Relaxed structures: Pbcn V2C(110) on Pm-3m ErMg(100)

3 cells of V2C(110) on 8 of ErMg(100), with [1-10] along [010]; the film is strained by +2.8% and +0.0% in the plane and −0.7% along its normal. The learned potential PET-MAD placed the film on the substrate, for up to three pairs of terminations. DFT then relaxed up to 6 Å on each side of the interface, with the rest of the substrate held and the rest of the film rigid, and the same atoms of each slab alone.

The strained slab of Pbcn V2C(110) alone (48 C and 96 V atoms), relaxed in r2SCAN+rVV10:
144
Lattice="7.497 0 0 0 14.9941 0 0 0 25.92" pbc="T T F"
V 1.493 2.513 6.557
V 5.239 4.984 6.558
V 1.493 7.511 6.557
V 5.239 9.982 6.558
V 1.493 12.509 6.557
V 5.239 14.981 6.558
V 6.664 2.943 7.244
V 2.915 4.556 7.243
V 6.664 7.942 7.244
V 2.915 9.554 7.243
V 6.664 12.94 7.244
V 2.915 14.552 7.243
V 0.214 0.374 7.893
C 2.113 1.216 7.91
C 5.862 1.286 7.91
V 3.963 2.128 7.893
V 0.214 5.372 7.893
C 2.113 6.214 7.91
C 5.862 6.284 7.91
V 3.963 7.126 7.893
V 0.214 10.371 7.893
C 2.113 11.212 7.91
C 5.862 11.282 7.91
V 3.963 12.124 7.893
V 1.408 2.864 8.891
V 5.157 4.636 8.892
V 1.408 7.862 8.891
V 5.157 9.634 8.892
V 1.408 12.861 8.891
V 5.157 14.632 8.892
C 7.028 3.736 8.954
C 3.279 3.764 8.954
C 7.028 8.734 8.954
C 3.279 8.762 8.954
C 7.028 13.732 8.954
C 3.279 13.76 8.954
V 2.443 0.425 9.763
V 6.191 2.077 9.764
V 2.443 5.423 9.763
V 6.191 7.075 9.764
V 2.443 10.421 9.763
V 6.191 12.073 9.764
V 3.743 2.871 10.655
V 7.491 4.636 10.652
V 3.743 7.869 10.655
V 7.491 9.633 10.652
V 3.743 12.867 10.655
V 7.491 14.632 10.652
V 4.822 0.396 11.504
C 2.957 1.248 11.529
C 6.707 1.255 11.534
V 1.073 2.111 11.501
V 4.822 5.394 11.504
C 2.957 6.246 11.529
C 6.707 6.253 11.534
V 1.073 7.109 11.501
V 4.822 10.392 11.504
C 2.957 11.244 11.529
C 6.707 11.251 11.534
V 1.073 12.107 11.501
C 0.375 3.752 12.399
C 4.128 3.752 12.407
C 0.375 8.75 12.399
C 4.128 8.75 12.407
C 0.375 13.748 12.399
C 4.128 13.748 12.407
V 6.012 2.882 12.464
V 2.263 4.616 12.46
V 6.012 7.881 12.464
V 2.263 9.614 12.46
V 6.012 12.879 12.464
V 2.263 14.612 12.46
V 7.11 0.373 13.283
V 3.346 2.125 13.28
V 7.11 5.372 13.283
V 3.346 7.123 13.28
V 7.11 10.37 13.283
V 3.346 12.121 13.28
V 0.862 2.888 14.17
V 4.601 4.64 14.167
V 0.862 7.886 14.17
V 4.601 9.638 14.167
V 0.862 12.884 14.17
V 4.601 14.636 14.167
V 1.945 0.4 14.995
C 0.083 1.261 15.027
C 3.829 1.263 15.03
V 5.695 2.123 14.991
V 1.945 5.398 14.995
C 0.083 6.259 15.027
C 3.829 6.261 15.03
V 5.695 7.121 14.991
V 1.945 10.396 14.995
C 0.083 11.257 15.027
C 3.829 11.259 15.03
V 5.695 12.119 14.991
C 5.021 3.741 15.916
C 1.273 3.779 15.921
C 5.021 8.739 15.916
C 1.273 8.777 15.921
C 5.021 13.737 15.916
C 1.273 13.775 15.921
V 3.142 2.884 15.977
V 6.89 4.639 15.976
V 3.142 7.882 15.977
V 6.89 9.636 15.976
V 3.142 12.88 15.977
V 6.89 14.635 15.976
V 4.258 0.367 16.763
V 0.51 2.152 16.763
V 4.258 5.365 16.763
V 0.51 7.15 16.763
V 4.258 10.363 16.763
V 0.51 12.148 16.763
V 5.425 2.894 17.742
V 1.676 4.622 17.745
V 5.425 7.892 17.742
V 1.676 9.62 17.745
V 5.425 12.89 17.742
V 1.676 14.618 17.745
V 6.564 0.492 18.441
V 2.815 2.029 18.442
V 6.564 5.49 18.441
V 2.815 7.027 18.442
V 6.564 10.488 18.441
V 2.815 12.025 18.442
C 4.673 1.237 18.601
C 0.924 1.282 18.602
C 4.673 6.235 18.601
C 0.924 6.28 18.602
C 4.673 11.233 18.601
C 0.924 11.278 18.602
V 0.368 3.049 19.225
V 4.12 4.471 19.224
V 0.368 8.047 19.225
V 4.12 9.469 19.224
V 0.368 13.045 19.225
V 4.12 14.466 19.224
C 2.289 3.639 19.366
C 6.037 3.878 19.363
C 2.289 8.637 19.366
C 6.037 8.876 19.363
C 2.289 13.636 19.366
C 6.037 13.874 19.363
